Relaxed structures from a DFT study of interstitial H in amorphous InGaZnO4 (cooled at 3 K/ps)

They can include metastable forms and reference structures, such as a clean host or a free molecule. Learned potentials proposed many of the starting structures, and made any amorphous part.

A periodic cell (Ga24HIn24O96Zn24, charge -1), relaxed in HSE06:
169
Lattice="12.8569 0 0 0 12.8569 0 0 0 12.8569" pbc="T T T"
O 3.858 12.691 0.132
In 8.022 2.949 0.218
Ga 9.654 7.391 0.202
Ga 2.553 1.21 0.266
O 9.808 9.18 0.26
Zn 2.419 11.137 0.349
O 1.171 12.703 0.374
Zn 10.274 0.018 0.568
O 6.461 4.501 0.698
O 6.701 9.278 0.692
Zn 12.844 6.901 0.84
Ga 4.691 4.086 0.945
O 3.863 7.159 0.859
O 10.973 6.372 1.01
O 8.042 6.862 1.041
O 0.137 8.804 1.045
Zn 4.363 9.02 0.954
In 5.519 0.546 1.205
O 4.162 2.258 1.218
Zn 0.315 3.606 1.209
Zn 7.568 10.957 1.337
O 0.985 5.388 1.488
In 11.173 10.16 1.477
O 7.121 1.729 1.72
O 1.539 2.108 1.704
O 9.217 3.877 1.688
O 9.316 11.64 1.777
O 11.331 0.873 1.983
O 2.826 10.179 2.03
Ga 6.825 8.117 2.197
In 0.392 0.249 2.326
Zn 10.424 2.509 2.349
O 6.052 11.726 2.251
In 7.781 5.202 2.413
O 3.965 4.629 2.532
Ga 11.014 5.486 2.668
O 12.834 11.041 2.728
O 5.074 8.791 2.788
In 1.212 9.156 2.816
O 11.814 3.814 2.873
In 4.18 6.751 2.992
In 3.023 2.752 3.07
O 6.314 6.527 3.118
Ga 1.211 5.78 3.225
In 4.452 10.884 3.237
O 8.051 8.941 3.296
Ga 7.43 2.212 3.438
O 2.19 7.324 3.354
O 10.859 9.372 3.377
Zn 9.545 12.624 3.425
O 3.579 12.792 3.48
O 9.484 6.048 3.564
O 12.361 6.348 3.74
O 9.183 1.722 3.788
O 7.041 3.932 3.919
Zn 9.717 7.992 3.884
O 1.673 4.201 4.105
O 0.905 1.006 4.284
O 6.398 1.237 4.595
Ga 7.618 9.976 4.706
In 11.889 10.535 4.705
Zn 12.711 3.67 4.772
O 8.388 11.665 4.812
O 10.998 12.457 4.777
O 0.473 8.881 4.94
O 5.863 10.687 4.921
O 3.755 2.643 5.026
Zn 6.107 5.353 4.965
O 4.231 6.024 5.115
In 2.518 12.701 5.187
O 3.202 10.484 5.413
Ga 12.435 0.501 5.49
Zn 9.742 2.436 5.467
Zn 3.058 4.45 5.489
Zn 9.402 5.863 5.571
O 0.75 11.523 5.561
Ga 5.421 2.31 5.729
O 11.76 2.283 5.754
In 12.501 7.012 5.821
O 10.469 7.496 5.769
In 6.663 12.392 5.896
Ga 1.607 9.814 6.119
O 12.855 4.977 6.239
O 7.463 6.218 6.209
O 8.032 9.042 6.219
O 9.411 4.11 6.298
O 5.215 8.322 6.303
Ga 4.721 10.046 6.344
Zn 9.697 12.073 6.397
O 5.817 3.923 6.545
Ga 3.925 6.917 6.771
O 10.966 10.566 6.755
O 2.497 8.114 6.921
O 9.578 1.191 7.048
Ga 6.821 7.768 7.043
Zn 9.852 8.94 7.016
O 5.875 1.089 7.078
O 2.872 0.303 7.151
O 2.948 5.106 7.337
O 12.352 0.192 7.393
In 7.745 4.489 7.473
O 8.038 11.879 7.513
O 5.378 11.205 7.56
O 0.705 9.937 7.759
In 11.331 2.101 7.856
O 0.209 7.049 7.932
Zn 4.535 4.007 8.037
Zn 1.361 0.897 8.142
In 0.94 4.947 8.072
O 5.253 6.534 8.078
Ga 12.235 11.226 8.078
In 7.918 0.988 8.354
In 4.508 0.366 8.542
O 0.429 2.641 8.52
Ga 1.583 8.442 8.549
O 7.502 2.936 8.745
O 7.298 8.403 8.72
O 10.151 8.326 8.805
O 3.833 2.383 8.927
O 8.685 5.671 8.927
In 7.021 10.675 8.953
O 2.999 9.643 9.141
Ga 8.71 7.41 9.448
Zn 11.754 7.42 9.413
O 1.093 12.38 9.494
O 10.548 2.877 9.632
O 6.398 12.811 9.567
O 11.527 11.145 9.748
O 5.186 4.515 9.941
Ga 5.157 6.375 9.9
Ga 2.346 11.139 9.922
H 1.184 8.006 10.007
O 1.545 4.555 10.08
O 11.691 5.562 10.08
O 8.855 0.52 10.222
Zn 9.885 4.683 10.158
O 3.827 12.184 10.253
Zn 6.857 3.533 10.423
O 5.736 10.042 10.531
In 3.419 3.467 10.634
Zn 4.068 8.966 10.598
O 8.411 10.265 10.569
In 0.373 2.593 10.658
O 3.614 7.076 10.653
Ga 10.192 1.57 10.89
In 10.375 9.909 11.019
Ga 7.237 0.455 11.145
O 11.948 1.064 11.067
O 11.738 8.363 11.131
Ga 0.238 5.38 11.226
O 6.284 7.036 11.161
O 8.872 7.396 11.325
In 12.771 12.06 11.305
O 2.204 2.045 11.526
O 8.377 4.35 11.462
O 1.392 10.533 11.486
In 7.206 8.902 11.591
Ga 4.914 11.496 11.608
O 6.601 2.077 11.711
Zn 0.583 8.804 11.803
O 1.188 6.753 12.04
O 12.667 3.874 12.203
Zn 7.327 5.842 12.231
Ga 3.045 6.395 12.305
O 3.913 10.052 12.288
O 3.616 4.622 12.371
O 6.503 12.182 12.4
O 9.547 1.59 12.593
O 11.247 11.375 12.554

A periodic cell (Ga24HIn24O96Zn24, charge -1), relaxed in r2SCAN:
169
Lattice="12.8569 0 0 0 12.8569 0 0 0 12.8569" pbc="T T T"
O 3.865 12.66 0.103
In 8.038 2.946 0.225
Ga 9.639 7.371 0.184
O 9.784 9.167 0.223
Ga 2.558 1.192 0.264
Zn 2.41 11.145 0.342
O 1.158 12.7 0.352
Zn 10.237 0.005 0.541
O 6.448 4.473 0.708
O 6.659 9.279 0.691
Zn 12.84 6.855 0.851
O 3.861 7.139 0.868
Ga 4.673 4.051 0.987
O 10.966 6.354 0.976
O 8.013 6.858 1.013
Zn 4.347 9.01 0.98
O 0.092 8.775 1.062
In 5.532 0.545 1.18
O 4.15 2.219 1.213
Zn 0.316 3.625 1.186
Zn 7.547 10.94 1.343
O 1.047 5.387 1.478
In 11.135 10.171 1.46
O 7.154 1.717 1.718
O 1.511 2.108 1.677
O 9.276 3.915 1.687
O 9.291 11.629 1.759
O 11.274 0.818 2.006
O 2.817 10.204 2.016
Ga 6.779 8.116 2.194
In 0.378 0.266 2.314
Zn 10.435 2.488 2.338
O 6.052 11.739 2.268
In 7.749 5.194 2.395
O 3.955 4.563 2.587
Ga 10.925 5.391 2.592
O 12.803 11.071 2.688
O 5.039 8.793 2.81
In 1.21 9.169 2.793
O 11.835 3.783 2.852
In 4.151 6.722 3.001
In 2.985 2.652 3.107
O 6.291 6.523 3.116
Ga 1.195 5.76 3.234
In 4.427 10.915 3.234
O 8.023 8.966 3.254
O 3.534 0.02 3.413
Ga 7.426 2.2 3.445
O 2.166 7.309 3.366
O 10.829 9.381 3.36
Zn 9.58 12.637 3.394
O 9.439 6.033 3.504
O 12.308 6.28 3.718
O 9.183 1.724 3.787
Zn 9.665 7.985 3.789
O 7.034 3.922 3.918
O 1.646 4.189 4.143
O 0.919 1.069 4.271
O 6.358 1.222 4.566
Ga 7.641 9.976 4.7
In 11.875 10.58 4.667
O 0.494 8.976 4.814
O 8.431 11.662 4.791
O 11.005 12.513 4.783
Zn 12.703 3.77 4.862
O 5.878 10.705 4.898
Zn 6.092 5.328 4.958
O 3.705 2.579 5.087
O 4.225 5.984 5.102
In 2.536 12.766 5.18
O 3.224 10.517 5.35
Ga 12.457 0.55 5.491
Zn 9.745 2.437 5.46
Zn 3.049 4.42 5.498
Zn 9.329 5.847 5.51
O 0.759 11.576 5.548
O 10.277 7.519 5.637
Ga 5.403 2.283 5.738
In 12.367 7.091 5.679
O 11.767 2.341 5.76
In 6.704 12.396 5.87
Ga 1.602 9.857 6.044
O 7.424 6.209 6.196
O 5.212 8.303 6.245
O 9.399 4.113 6.275
O 7.993 9.093 6.261
Ga 4.74 10.036 6.287
O 0.028 5.11 6.354
Zn 9.727 12.077 6.406
O 5.807 3.901 6.538
Ga 3.942 6.892 6.744
O 11.003 10.57 6.745
O 2.494 8.095 6.81
O 9.586 1.194 7.041
Ga 6.808 7.765 7.046
Zn 9.876 8.929 6.974
O 5.885 1.062 7.079
O 2.868 0.27 7.169
H 12.398 7.88 7.234
O 3.019 5.084 7.347
O 12.37 0.225 7.388
In 7.733 4.477 7.471
O 8.05 11.867 7.502
O 5.344 11.154 7.576
O 0.81 9.964 7.756
In 11.34 2.132 7.866
Zn 4.55 3.933 8.046
In 1.047 4.954 8.147
O 5.27 6.574 8.076
Ga 12.295 11.248 8.068
Zn 1.377 0.915 8.166
In 7.927 0.971 8.359
Ga 1.676 8.401 8.448
In 4.511 0.305 8.539
O 0.456 2.654 8.523
O 7.307 8.389 8.729
O 7.48 2.917 8.75
O 10.183 8.312 8.782
O 3.843 2.33 8.94
O 8.66 5.651 8.933
In 7.02 10.635 8.931
O 0.817 6.936 9.036
Ga 8.733 7.394 9.422
Zn 11.778 7.418 9.405
O 2.88 9.438 9.355
O 1.086 12.32 9.45
O 10.511 2.891 9.628
O 6.396 12.771 9.574
O 11.52 11.171 9.714
O 5.201 4.489 9.929
Ga 5.157 6.352 9.892
Ga 2.313 11.069 9.94
O 11.619 5.561 10.09
O 8.864 0.501 10.238
O 1.587 4.477 10.162
Zn 9.864 4.69 10.189
O 3.811 12.085 10.227
Zn 6.856 3.505 10.435
O 5.724 9.999 10.535
O 8.409 10.284 10.56
In 0.382 2.64 10.69
In 3.458 3.417 10.671
O 3.594 6.997 10.659
Zn 4.124 8.855 10.719
Ga 10.197 1.577 10.883
O 11.959 1.085 11.044
In 10.384 9.911 10.976
O 11.811 8.417 11.086
Ga 7.241 0.416 11.151
Ga 0.249 5.459 11.155
O 6.255 7.037 11.177
O 8.883 7.383 11.297
In 12.765 12.074 11.297
O 2.212 1.984 11.512
O 8.356 4.348 11.471
O 1.366 10.522 11.516
In 7.236 8.893 11.599
Ga 4.911 11.456 11.609
O 6.596 2.042 11.726
Zn 0.575 8.819 11.93
O 1.189 6.812 12.037
O 12.655 3.958 12.204
Zn 7.284 5.827 12.228
Ga 3.025 6.354 12.328
O 3.897 10.024 12.309
O 3.613 4.586 12.408
O 6.513 12.137 12.408
O 11.219 11.382 12.527
O 9.586 1.619 12.603

A periodic cell (Ga24HIn24O96Zn24, charge -1), relaxed in HSE06:
169
Lattice="12.8569 0 0 0 12.8569 0 0 0 12.8569" pbc="T T T"
O 3.866 12.684 0.109
In 8.015 2.935 0.213
Ga 9.644 7.374 0.182
O 9.819 9.163 0.229
Ga 2.561 1.211 0.285
Zn 2.423 11.175 0.36
O 1.166 12.729 0.381
Zn 10.251 0.023 0.556
O 6.44 4.477 0.698
O 6.696 9.274 0.675
Zn 12.843 6.86 0.841
O 3.854 7.144 0.859
Ga 4.673 4.059 0.975
O 10.969 6.357 0.983
O 8.024 6.856 1.001
Zn 4.326 9.012 0.974
O 0.105 8.774 1.076
In 5.523 0.539 1.191
O 4.15 2.231 1.235
Zn 0.306 3.622 1.202
Zn 7.556 10.945 1.34
O 1.018 5.386 1.495
In 11.142 10.179 1.465
O 7.126 1.719 1.715
O 1.523 2.124 1.705
O 9.221 3.88 1.674
O 9.303 11.638 1.765
O 11.296 0.866 1.984
O 2.825 10.203 2.02
Ga 6.787 8.123 2.18
In 0.369 0.276 2.32
O 6.046 11.728 2.251
Zn 10.421 2.512 2.358
In 7.751 5.198 2.375
O 3.942 4.597 2.56
Ga 10.962 5.437 2.619
O 12.799 11.079 2.676
O 5.049 8.8 2.792
In 1.223 9.177 2.79
O 11.813 3.809 2.874
In 4.162 6.737 2.989
In 2.985 2.721 3.096
O 6.292 6.53 3.084
Ga 1.208 5.776 3.237
In 4.442 10.902 3.238
O 2.183 7.316 3.345
O 8.013 8.966 3.263
Ga 7.431 2.217 3.431
O 10.826 9.394 3.358
Zn 9.559 12.636 3.408
O 9.441 6.038 3.483
O 3.571 12.818 3.467
O 12.328 6.298 3.736
O 9.179 1.726 3.792
Zn 9.662 7.998 3.796
O 7.023 3.936 3.89
O 1.644 4.212 4.156
O 0.913 1.032 4.276
O 6.395 1.239 4.579
Ga 7.626 9.972 4.707
In 11.885 10.576 4.651
O 0.507 8.983 4.789
O 8.413 11.657 4.797
O 11.005 12.497 4.78
Zn 12.705 3.769 4.888
O 5.874 10.708 4.911
O 3.729 2.61 5.045
Zn 6.093 5.326 4.954
O 4.232 6.002 5.098
In 2.524 12.731 5.185
O 3.214 10.504 5.38
Ga 12.453 0.528 5.496
Zn 9.755 2.415 5.48
Zn 3.069 4.434 5.495
Zn 9.3 5.839 5.483
O 0.748 11.561 5.548
O 10.283 7.49 5.628
Ga 5.405 2.28 5.726
In 12.361 7.08 5.691
O 11.779 2.322 5.784
In 6.694 12.4 5.863
Ga 1.592 9.84 6.045
O 9.367 4.105 6.243
O 7.413 6.203 6.204
O 7.999 9.072 6.244
O 5.216 8.311 6.253
Ga 4.734 10.039 6.301
O 0.019 5.109 6.379
Zn 9.711 12.059 6.399
O 5.808 3.892 6.535
Ga 3.949 6.902 6.744
O 10.987 10.552 6.727
O 2.505 8.102 6.831
Ga 6.806 7.764 7.045
Zn 9.876 8.896 6.965
O 5.856 1.045 7.059
O 9.597 1.174 7.056
O 2.869 0.287 7.157
H 12.457 7.938 7.182
O 3.019 5.081 7.344
O 12.37 0.191 7.393
In 7.739 4.47 7.464
O 8.027 11.87 7.494
O 5.339 11.138 7.594
O 0.801 9.971 7.753
In 11.355 2.087 7.884
Zn 4.554 3.923 8.046
Ga 12.254 11.211 8.046
In 1.061 4.97 8.147
O 5.263 6.59 8.079
Zn 1.374 0.886 8.173
In 7.927 0.963 8.354
Ga 1.657 8.408 8.448
In 4.508 0.303 8.534
O 0.446 2.623 8.548
O 7.463 2.902 8.719
O 7.321 8.395 8.717
O 10.188 8.254 8.753
O 8.641 5.638 8.936
In 7.016 10.64 8.934
O 3.859 2.324 8.955
O 0.796 6.936 9.011
Ga 8.729 7.385 9.42
O 2.825 9.442 9.396
Zn 11.766 7.397 9.454
O 1.111 12.355 9.514
O 10.489 2.866 9.608
O 6.396 12.775 9.562
O 11.525 11.168 9.711
O 5.194 4.492 9.923
Ga 5.161 6.35 9.889
Ga 2.312 11.084 9.986
O 1.584 4.466 10.144
O 11.612 5.554 10.141
O 8.853 0.495 10.221
Zn 9.858 4.671 10.18
O 3.832 12.075 10.221
Zn 6.859 3.502 10.41
O 5.738 9.997 10.536
O 8.419 10.259 10.546
In 0.401 2.607 10.697
In 3.457 3.42 10.663
O 3.616 7.009 10.668
Zn 4.122 8.874 10.709
Ga 10.184 1.567 10.876
In 10.385 9.932 10.996
Ga 7.233 0.429 11.138
O 11.947 1.086 11.057
O 11.819 8.461 11.08
Ga 0.258 5.423 11.166
O 6.281 7.032 11.15
O 8.897 7.395 11.295
In 12.755 12.078 11.296
O 2.226 2.006 11.534
O 8.346 4.335 11.465
In 7.24 8.884 11.585
O 1.361 10.548 11.555
Ga 4.925 11.459 11.605
O 6.592 2.05 11.706
Zn 0.572 8.836 11.949
O 1.189 6.793 12.03
O 12.684 3.923 12.203
Zn 7.293 5.823 12.223
Ga 3.029 6.357 12.318
O 3.908 10.043 12.306
O 3.618 4.591 12.393
O 6.507 12.156 12.396
O 11.223 11.388 12.531
O 9.54 1.591 12.577
